Relaxed structures: P21/m HfS3(001) on P4/mbm RbAlF4(100)

5 cells of HfS3(001) on 3 of RbAlF4(100), with [100] along [010]; the film is strained by +4.2% and −0.4% in the plane and −1.3% along its normal. The learned potential PET-MAD placed the film on the substrate, for up to three pairs of terminations. DFT then relaxed up to 6 Å on each side of the interface, with the rest of the substrate held and the rest of the film rigid, and the same atoms of each slab alone.

The interface (24 Al, 96 F, 30 Hf, 24 Rb and 90 S atoms), relaxed in r2SCAN+rVV10:
264
Lattice="5.0745 0 0 0 18.699 0 0 0 60.48" pbc="T T F"
F 3.98 0.006 7.363
F 3.98 6.239 7.363
F 3.98 12.472 7.363
Rb 4.861 3.125 7.92
Rb 4.861 9.358 7.92
Rb 4.861 15.591 7.92
F 2.243 1.668 8.088
F 2.244 4.573 8.083
F 2.243 7.901 8.088
F 2.244 10.806 8.083
F 2.243 14.134 8.088
F 2.244 17.039 8.083
Al 2.605 0.004 8.408
Al 2.605 6.237 8.408
Al 2.605 12.47 8.408
F 1.03 0.002 9.396
F 1.03 6.235 9.396
F 1.03 12.468 9.396
F 3.512 0.002 9.922
F 3.512 6.235 9.922
F 3.512 12.468 9.922
Rb 2.479 3.118 10.799
Rb 2.479 9.351 10.799
Rb 2.479 15.584 10.799
Al 0.009 0.001 10.906
F 5.041 1.76 10.872
F 5.041 4.475 10.866
Al 0.009 6.234 10.906
F 5.041 7.993 10.872
F 5.041 10.708 10.866
Al 0.009 12.467 10.906
F 5.041 14.226 10.872
F 5.041 16.941 10.866
F 1.518 0 11.925
F 1.518 6.233 11.925
F 1.518 12.466 11.925
F 4.064 -0.001 12.429
F 4.064 6.231 12.429
F 4.064 12.464 12.429
Al 2.537 0 13.448
F 2.537 1.762 13.448
Rb 0 3.116 13.448
F 2.537 4.471 13.448
Al 2.537 6.233 13.448
F 2.537 7.995 13.448
Rb 0 9.35 13.448
F 2.537 10.704 13.448
Al 2.537 12.466 13.448
F 2.537 14.229 13.448
Rb 0 15.582 13.448
F 2.537 16.936 13.448
F 1.022 0 14.47
F 1.022 6.233 14.47
F 1.022 12.466 14.47
F 3.559 0 14.963
F 3.559 6.233 14.963
F 3.559 12.466 14.963
Al 0 0 15.985
F 0 1.762 15.985
Rb 2.537 3.116 15.985
F 0 4.471 15.985
Al 0 6.233 15.985
F 0 7.995 15.985
Rb 2.537 9.35 15.985
F 0 10.704 15.985
Al 0 12.466 15.985
F 0 14.229 15.985
Rb 2.537 15.582 15.985
F 0 16.936 15.985
F 1.515 0 17.007
F 1.515 6.233 17.007
F 1.515 12.466 17.007
F 4.053 0 17.5
F 4.053 6.233 17.5
F 4.053 12.466 17.5
Al 2.537 0 18.522
F 2.537 1.762 18.522
Rb 0 3.116 18.522
F 2.537 4.471 18.522
Al 2.537 6.233 18.522
F 2.537 7.995 18.522
Rb 0 9.35 18.522
F 2.537 10.704 18.522
Al 2.537 12.466 18.522
F 2.537 14.229 18.522
Rb 0 15.582 18.522
F 2.537 16.936 18.522
F 1.022 0 19.544
F 1.022 6.233 19.544
F 1.022 12.466 19.544
F 3.559 0 20.037
F 3.559 6.233 20.037
F 3.559 12.466 20.037
Al 0 0 21.059
F 0 1.762 21.059
Rb 2.537 3.116 21.059
F 0 4.471 21.059
Al 0 6.233 21.059
F 0 7.995 21.059
Rb 2.537 9.35 21.059
F 0 10.704 21.059
Al 0 12.466 21.059
F 0 14.229 21.059
Rb 2.537 15.582 21.059
F 0 16.936 21.059
F 1.532 6.25 22.063
F 1.522 12.451 22.077
F 1.53 18.689 22.074
F 4.062 0.002 22.587
F 4.057 6.243 22.581
F 4.047 12.431 22.576
F 2.536 14.289 23.503
Al 2.55 0.01 23.599
F 2.501 1.767 23.612
F 2.497 4.451 23.57
Al 2.541 6.207 23.587
Al 2.542 12.533 23.6
Rb 5.034 15.587 23.633
Rb 5.019 3.091 23.711
F 2.502 7.969 23.667
Rb 4.982 9.327 23.678
F 2.523 16.958 23.658
F 2.452 10.787 23.763
F 0.974 0.02 24.57
F 0.962 6.186 24.552
F 0.962 12.706 24.571
F 3.551 0.071 25.126
F 3.543 6.129 25.104
F 3.587 12.691 25.085
Al 0.055 6.202 26.061
Al 0.067 12.383 26.068
Al 0.062 18.572 26.066
F 4.646 10.737 26.166
F 4.713 16.889 26.172
F 4.728 7.863 26.332
F 4.852 4.52 26.395
F 4.901 1.531 26.528
Rb 2.254 9.278 26.5
Rb 2.338 15.403 26.522
Rb 2.386 3.036 26.645
F 4.843 13.909 26.807
F 1.52 12.07 26.952
F 1.421 6.289 27.111
F 1.402 18.349 27.129
S 3.682 12.412 29.638
S 3.656 1.193 29.663
S 3.664 4.952 29.652
S 0.624 8.693 29.714
S 3.623 8.678 29.719
S 0.629 16.155 29.722
S 3.627 16.165 29.708
S 0.657 1.235 29.773
S 0.664 4.908 29.783
S 0.681 12.434 29.82
Hf 4.647 3.072 31.241
Hf 4.668 6.806 31.226
Hf 4.66 10.564 31.235
Hf 4.655 14.283 31.234
Hf 4.667 18.038 31.227
S 2.119 3.073 32.166
S 2.126 6.811 32.158
S 2.123 10.553 32.164
S 2.121 14.293 32.164
S 2.126 18.034 32.158
S 4.654 1.198 33.059
S 4.652 4.948 33.058
S 4.661 8.678 33.05
S 4.649 12.423 33.065
S 4.66 16.167 33.05
Hf 2.121 1.202 33.984
Hf 2.121 4.942 33.984
Hf 2.121 8.682 33.984
Hf 2.121 12.421 33.984
Hf 2.121 16.161 33.984
S 1.082 3.094 35.493
S 3.153 3.057 35.498
S 1.082 6.834 35.493
S 3.153 6.797 35.498
S 3.153 10.537 35.498
S 1.082 10.573 35.493
S 1.082 14.313 35.493
S 3.153 14.277 35.498
S 3.153 18.016 35.498
S 1.082 18.053 35.493
S 2.44 1.211 38.535
S 4.509 1.188 38.521
S 4.509 4.928 38.521
S 2.44 4.951 38.535
S 2.44 8.691 38.535
S 4.509 8.668 38.521
S 2.44 12.431 38.535
S 4.509 12.408 38.521
S 4.509 16.147 38.521
S 2.44 16.17 38.535
Hf 3.48 3.07 40.041
Hf 3.48 6.81 40.041
Hf 3.48 10.55 40.041
Hf 3.48 14.289 40.041
Hf 3.48 18.029 40.041
S 0.945 3.072 40.966
S 0.945 6.811 40.966
S 0.945 10.551 40.966
S 0.945 14.291 40.966
S 0.945 18.031 40.966
S 3.484 1.2 41.857
S 3.484 4.94 41.857
S 3.484 8.68 41.857
S 3.484 12.419 41.857
S 3.484 16.159 41.857
Hf 0.947 1.202 42.785
Hf 0.947 4.942 42.785
Hf 0.947 8.682 42.785
Hf 0.947 12.421 42.785
Hf 0.947 16.161 42.785
S 1.98 3.057 44.298
S 4.983 3.094 44.293
S 1.98 6.797 44.298
S 4.983 6.834 44.293
S 1.98 10.537 44.298
S 4.983 10.573 44.293
S 1.98 14.277 44.298
S 4.983 14.313 44.293
S 1.98 18.016 44.298
S 4.983 18.053 44.293
S 1.266 1.211 47.336
S 3.336 1.188 47.322
S 3.336 4.928 47.322
S 1.266 4.951 47.336
S 1.266 8.691 47.336
S 3.336 8.668 47.322
S 1.266 12.431 47.336
S 3.336 12.408 47.322
S 3.336 16.147 47.322
S 1.266 16.17 47.336
Hf 2.306 3.07 48.841
Hf 2.306 6.81 48.841
Hf 2.306 10.55 48.841
Hf 2.306 14.289 48.841
Hf 2.306 18.029 48.841
S 4.846 3.068 49.761
S 4.846 6.808 49.761
S 4.846 10.547 49.761
S 4.846 14.287 49.761
S 4.846 18.027 49.761
S 2.309 1.199 50.647
S 2.309 4.939 50.647
S 2.309 8.678 50.647
S 2.309 12.418 50.647
S 2.309 16.158 50.647
Hf 4.845 1.2 51.572
Hf 4.845 4.94 51.572
Hf 4.845 8.68 51.572
Hf 4.845 12.419 51.572
Hf 4.845 16.159 51.572
S 0.799 3.058 53.086
S 3.803 3.08 53.074
S 0.799 6.797 53.086
S 3.803 6.82 53.074
S 0.799 10.537 53.086
S 3.803 10.56 53.074
S 0.799 14.277 53.086
S 3.803 14.3 53.074
S 0.799 18.017 53.086
S 3.803 18.039 53.074

The strained slab of P21/m HfS3(001) alone (30 Hf and 90 S atoms), relaxed in r2SCAN+rVV10:
120
Lattice="5.0745 0 0 0 18.699 0 0 0 38.4" pbc="T T F"
S 0.612 1.204 7.506
S 3.607 1.212 7.512
S 0.612 4.943 7.506
S 3.607 4.952 7.512
S 0.612 8.683 7.506
S 3.607 8.692 7.512
S 0.612 12.423 7.506
S 3.607 12.432 7.512
S 0.612 16.163 7.506
S 3.607 16.171 7.512
Hf 4.649 3.078 9.023
Hf 4.649 6.817 9.023
Hf 4.649 10.557 9.023
Hf 4.649 14.297 9.023
Hf 4.649 18.037 9.023
S 2.112 3.077 9.951
S 2.112 6.817 9.951
S 2.112 10.557 9.951
S 2.112 14.297 9.951
S 2.112 18.036 9.951
S 4.648 1.208 10.845
S 4.648 4.948 10.845
S 4.648 8.687 10.845
S 4.648 12.427 10.845
S 4.648 16.167 10.845
Hf 2.111 1.206 11.772
Hf 2.111 4.946 11.772
Hf 2.111 8.686 11.772
Hf 2.111 12.426 11.772
Hf 2.111 16.166 11.772
S 1.072 3.098 13.281
S 3.143 3.062 13.285
S 1.072 6.838 13.281
S 3.143 6.801 13.285
S 3.143 10.541 13.285
S 1.072 10.578 13.281
S 1.072 14.318 13.281
S 3.143 14.281 13.285
S 3.143 18.021 13.285
S 1.072 18.057 13.281
S 2.43 1.216 16.323
S 4.499 1.192 16.309
S 4.499 4.932 16.309
S 2.43 4.955 16.323
S 2.43 8.695 16.323
S 4.499 8.672 16.309
S 2.43 12.435 16.323
S 4.499 12.412 16.309
S 2.43 16.175 16.323
S 4.499 16.152 16.309
Hf 3.47 3.074 17.828
Hf 3.47 6.814 17.828
Hf 3.47 10.554 17.828
Hf 3.47 14.294 17.828
Hf 3.47 18.033 17.828
S 0.935 3.076 18.753
S 0.935 6.816 18.753
S 0.935 10.555 18.753
S 0.935 14.295 18.753
S 0.935 18.035 18.753
S 3.474 1.204 19.645
S 3.474 4.944 19.645
S 3.474 8.684 19.645
S 3.474 12.424 19.645
S 3.474 16.163 19.645
Hf 0.937 1.206 20.572
Hf 0.937 4.946 20.572
Hf 0.937 8.686 20.572
Hf 0.937 12.426 20.572
Hf 0.937 16.166 20.572
S 1.97 3.062 22.086
S 4.973 3.098 22.081
S 1.97 6.801 22.086
S 4.973 6.838 22.081
S 1.97 10.541 22.086
S 4.973 10.578 22.081
S 1.97 14.281 22.086
S 4.973 14.318 22.081
S 1.97 18.021 22.086
S 4.973 18.057 22.081
S 1.256 1.216 25.123
S 3.326 1.192 25.11
S 3.326 4.932 25.11
S 1.256 4.955 25.123
S 1.256 8.695 25.123
S 3.326 8.672 25.11
S 1.256 12.435 25.123
S 3.326 12.412 25.11
S 1.256 16.175 25.123
S 3.326 16.152 25.11
Hf 2.296 3.074 26.629
Hf 2.296 6.814 26.629
Hf 2.296 10.554 26.629
Hf 2.296 14.294 26.629
Hf 2.296 18.033 26.629
S 4.836 3.072 27.548
S 4.836 6.812 27.548
S 4.836 10.552 27.548
S 4.836 14.292 27.548
S 4.836 18.031 27.548
S 2.299 1.203 28.435
S 2.299 4.943 28.435
S 2.299 8.683 28.435
S 2.299 12.422 28.435
S 2.299 16.162 28.435
Hf 4.835 1.204 29.36
Hf 4.835 4.944 29.36
Hf 4.835 8.684 29.36
Hf 4.835 12.424 29.36
Hf 4.835 16.163 29.36
S 0.79 3.062 30.874
S 3.793 3.084 30.862
S 0.79 6.802 30.874
S 3.793 6.824 30.862
S 0.79 10.541 30.874
S 3.793 10.564 30.862
S 0.79 14.281 30.874
S 3.793 14.304 30.862
S 0.79 18.021 30.874
S 3.793 18.044 30.862

The interface (24 Al, 96 F, 30 Hf, 24 Rb and 90 S atoms), relaxed in r2SCAN+rVV10:
264
Lattice="5.0745 0 0 0 18.699 0 0 0 60.48" pbc="T T F"
F 1.444 0.009 7.033
F 1.444 6.242 7.033
F 1.444 12.475 7.033
Rb 0.32 3.124 7.921
Rb 0.32 9.357 7.921
Rb 0.32 15.59 7.921
F 2.994 1.639 8.202
F 2.988 4.606 8.207
F 2.994 7.872 8.202
F 2.988 10.839 8.207
F 2.994 14.105 8.202
F 2.988 17.072 8.207
Al 2.462 0.008 8.423
Al 2.462 6.241 8.423
Al 2.462 12.474 8.423
F 1.054 0.013 9.49
F 1.054 6.246 9.49
F 1.054 12.479 9.49
F 3.541 0.009 9.957
F 3.541 6.242 9.957
F 3.541 12.475 9.957
Rb 2.603 3.122 10.88
F 0.018 4.479 10.936
Rb 2.603 9.355 10.88
F 0.018 10.712 10.936
Rb 2.603 15.588 10.88
F 0.018 16.945 10.936
Al 5.06 0.004 10.993
F 0.017 1.761 10.953
Al 5.06 6.237 10.993
F 0.017 7.994 10.953
Al 5.06 12.47 10.993
F 0.017 14.227 10.953
F 1.51 0 12.013
F 1.51 6.233 12.013
F 1.51 12.466 12.013
F 4.054 6.23 12.503
F 4.054 12.463 12.503
F 4.054 18.696 12.503
Al 2.537 0 13.531
F 2.537 1.762 13.531
Rb 0 3.116 13.531
F 2.537 4.471 13.531
Al 2.537 6.233 13.531
F 2.537 7.995 13.531
Rb 0 9.35 13.531
F 2.537 10.704 13.531
Al 2.537 12.466 13.531
F 2.537 14.229 13.531
Rb 0 15.582 13.531
F 2.537 16.936 13.531
F 1.022 0 14.553
F 1.022 6.233 14.553
F 1.022 12.466 14.553
F 3.559 0 15.046
F 3.559 6.233 15.046
F 3.559 12.466 15.046
Al 0 0 16.068
F 0 1.762 16.068
Rb 2.537 3.116 16.068
F 0 4.471 16.068
Al 0 6.233 16.068
F 0 7.995 16.068
Rb 2.537 9.35 16.068
F 0 10.704 16.068
Al 0 12.466 16.068
F 0 14.229 16.068
Rb 2.537 15.582 16.068
F 0 16.936 16.068
F 1.515 0 17.09
F 1.515 6.233 17.09
F 1.515 12.466 17.09
F 4.053 0 17.583
F 4.053 6.233 17.583
F 4.053 12.466 17.583
Al 2.537 0 18.605
F 2.537 1.762 18.605
Rb 0 3.116 18.605
F 2.537 4.471 18.605
Al 2.537 6.233 18.605
F 2.537 7.995 18.605
Rb 0 9.35 18.605
F 2.537 10.704 18.605
Al 2.537 12.466 18.605
F 2.537 14.229 18.605
Rb 0 15.582 18.605
F 2.537 16.936 18.605
F 1.022 0 19.627
F 1.022 6.233 19.627
F 1.022 12.466 19.627
F 3.559 0 20.12
F 3.559 6.233 20.12
F 3.559 12.466 20.12
Al 0 0 21.142
F 0 1.762 21.142
Rb 2.537 3.116 21.142
F 0 4.471 21.142
Al 0 6.233 21.142
F 0 7.995 21.142
Rb 2.537 9.35 21.142
F 0 10.704 21.142
Al 0 12.466 21.142
F 0 14.229 21.142
Rb 2.537 15.582 21.142
F 0 16.936 21.142
F 1.52 0.014 22.161
F 1.508 6.293 22.184
F 1.512 12.417 22.174
F 4.048 6.237 22.649
F 4.053 0.003 22.661
F 4.053 12.463 22.651
F 2.53 4.39 23.536
F 2.536 14.282 23.579
Al 2.534 6.139 23.678
Al 2.531 12.529 23.673
F 2.549 16.929 23.681
Al 2.52 18.681 23.676
F 2.558 1.731 23.764
Rb 0.046 3.076 23.769
Rb 0.115 9.33 23.752
F 2.596 10.778 23.842
Rb 0.044 15.601 23.774
F 2.607 7.882 23.9
F 1.041 12.634 24.739
F 0.996 18.658 24.702
F 1.056 6.005 24.756
F 3.659 5.88 25.123
F 3.644 12.724 25.134
F 3.574 18.631 25.194
Al 4.988 6.285 26.219
F 0.506 7.897 26.212
F 0.519 10.753 26.216
Al 4.993 12.363 26.217
Al 5.003 18.681 26.225
F 0.436 1.634 26.394
F 0.451 17.044 26.465
Rb 2.913 9.323 26.706
F 0.447 4.772 26.834
F 0.439 13.894 26.803
Rb 2.818 3.176 26.858
Rb 2.816 15.47 26.872
F 3.837 6.643 27.459
F 3.871 12.01 27.484
F 4.037 0.017 27.648
S 1.608 5.625 29.938
S 1.606 13.092 29.936
S 1.635 1.869 29.969
S 1.665 9.359 30.016
S 4.661 9.354 30.006
S 1.637 16.847 29.97
S 4.634 1.914 30.058
S 4.61 5.581 30.114
S 4.608 13.133 30.115
S 4.636 16.8 30.055
Hf 0.613 0.008 31.518
Hf 0.64 3.755 31.543
Hf 0.621 7.474 31.525
Hf 0.62 11.24 31.525
Hf 0.64 14.96 31.543
S 3.159 0.007 32.452
S 3.169 3.747 32.466
S 3.162 7.486 32.458
S 3.162 11.229 32.457
S 3.169 14.967 32.466
S 0.625 9.357 33.343
S 0.631 1.867 33.35
S 0.637 5.623 33.363
S 0.638 13.091 33.362
S 0.631 16.848 33.351
Hf 3.167 1.876 34.283
Hf 3.167 5.616 34.283
Hf 3.167 9.356 34.283
Hf 3.167 13.095 34.283
Hf 3.167 16.835 34.283
S 2.128 0.028 35.791
S 4.2 3.731 35.796
S 2.128 3.768 35.791
S 2.128 7.508 35.791
S 4.2 7.471 35.796
S 2.128 11.248 35.791
S 4.2 11.211 35.796
S 2.128 14.988 35.791
S 4.2 14.951 35.796
S 4.2 18.691 35.796
S 0.481 1.862 38.82
S 3.486 1.885 38.834
S 0.481 5.602 38.82
S 3.486 5.625 38.834
S 0.481 9.342 38.82
S 3.486 9.365 38.834
S 0.481 13.082 38.82
S 3.486 13.105 38.834
S 0.481 16.822 38.82
S 3.486 16.845 38.834
Hf 4.526 0.004 40.339
Hf 4.526 3.744 40.339
Hf 4.526 7.484 40.339
Hf 4.526 11.224 40.339
Hf 4.526 14.963 40.339
S 1.991 0.006 41.264
S 1.991 3.746 41.264
S 1.991 7.486 41.264
S 1.991 11.225 41.264
S 1.991 14.965 41.264
S 4.531 1.874 42.156
S 4.531 5.614 42.156
S 4.531 9.354 42.156
S 4.531 13.094 42.156
S 4.531 16.833 42.156
Hf 1.994 1.876 43.083
Hf 1.994 5.616 43.083
Hf 1.994 9.356 43.083
Hf 1.994 13.095 43.083
Hf 1.994 16.835 43.083
S 0.955 0.028 44.591
S 3.026 3.731 44.596
S 0.955 3.768 44.591
S 0.955 7.508 44.591
S 3.026 7.471 44.596
S 0.955 11.248 44.591
S 3.026 11.211 44.596
S 0.955 14.988 44.591
S 3.026 14.951 44.596
S 3.026 18.691 44.596
S 2.312 1.885 47.634
S 4.382 1.862 47.62
S 2.312 5.625 47.634
S 4.382 5.602 47.62
S 4.382 9.342 47.62
S 2.312 9.365 47.634
S 2.312 13.105 47.634
S 4.382 13.082 47.62
S 2.312 16.845 47.634
S 4.382 16.822 47.62
Hf 3.353 0.004 49.139
Hf 3.353 3.744 49.139
Hf 3.353 7.484 49.139
Hf 3.353 11.224 49.139
Hf 3.353 14.963 49.139
S 0.818 0.002 50.059
S 0.818 3.742 50.059
S 0.818 7.482 50.059
S 0.818 11.222 50.059
S 0.818 14.961 50.059
S 3.355 1.873 50.946
S 3.355 5.613 50.946
S 3.355 9.352 50.946
S 3.355 13.092 50.946
S 3.355 16.832 50.946
Hf 0.817 1.874 51.87
Hf 0.817 5.614 51.87
Hf 0.817 9.354 51.87
Hf 0.817 13.094 51.87
Hf 0.817 16.833 51.87
S 4.849 0.015 53.373
S 1.846 3.732 53.385
S 4.849 3.754 53.373
S 1.846 7.471 53.385
S 4.849 7.494 53.373
S 1.846 11.211 53.385
S 4.849 11.234 53.373
S 1.846 14.951 53.385
S 4.849 14.974 53.373
S 1.846 18.691 53.385
